Crystal record: Zr3SiC (Pm-3m)

This crystal was modelled from Sc3SiC (Pm-3m; itself a constructed crystal) by replacing Sc by Zr.

How was it computed?
We optimised the atoms and lattice with plane-wave PBEsol in our DFT code, keeping the symmetry. For comparison we relaxed it with the hybrid HSE06 (our DFT code) and the machine-learned potential MACE-MPA-0.

Computing times, on virtual CPUs of a shared AMD EPYC server
Method | k-points | One run
PBEsol (our DFT code) | 8×8×8 | 12 s on 1 CPU
r2SCAN (our DFT code) | 8×8×8 | 12 s on 1 CPU
OFR2 (VASP) | 8×8×8 | not given
HSE06 (our DFT code) | 7×7×7 | 43 s on 2 CPUs
MACE-MPA-0 | n/a | under 1 s on 1 CPU
One run is the wall time to compute the 5-atom cell from scratch, at fixed geometry with those k-points, plus any analysis of its bands, orbitals and charges, which differs between methods.

A machine-learned potential finds that this structure, once disturbed, distorts and gains at least 173 meV per atom. The formation energy's elemental references include diamond-cubic C. HSE06 tends to make a metal's bands too wide and its moments too large, so a GGA is often nearer to measurement. The density of states is a broadened average over interpolated bands, and can be 20% or more from the value at the Fermi level itself.

Where are the atoms?
The crystal is cubic (Pm-3m). Its primitive cell in JSON:
{"lattice_angstrom": [[4.4307, 0.0, 0.0], [0.0, 4.4307, 0.0], [0.0, 0.0, 4.4307]], "species": ["C", "Si", "Zr", "Zr", "Zr"], "fractional": [[0.5, 0.5, 0.5], [0.0, 0.0, 0.0], [0.0, 0.5, 0.5], [0.5, 0.0, 0.5], [0.5, 0.5, 0.0]]}

What is known of its stability?
At 0 K, PBEsol finds no imaginary vibration at the zone centre, though r2SCAN in our DFT code finds it unstable, with imaginary vibration at the zone centre (down to 60i cm⁻¹).

What does the calculation predict?
Property | PBEsol | HSE06 | MACE-MPA-0
Formation energy (eV/atom) | −0.524 | −0.517 | −0.525
Volume per atom (Å³) | 17.40 | 17.63 | 17.84
Bulk modulus (GPa) | 151 | 153 | 135
Density of states at E_F (states/eV per atom) | 0.76 | 0.67 | n/a
Shear modulus (GPa) | 33 | 30 | 52

It has no band gap in PBEsol, and the states at the Fermi level are mainly Zr d. It has none in HSE06 either.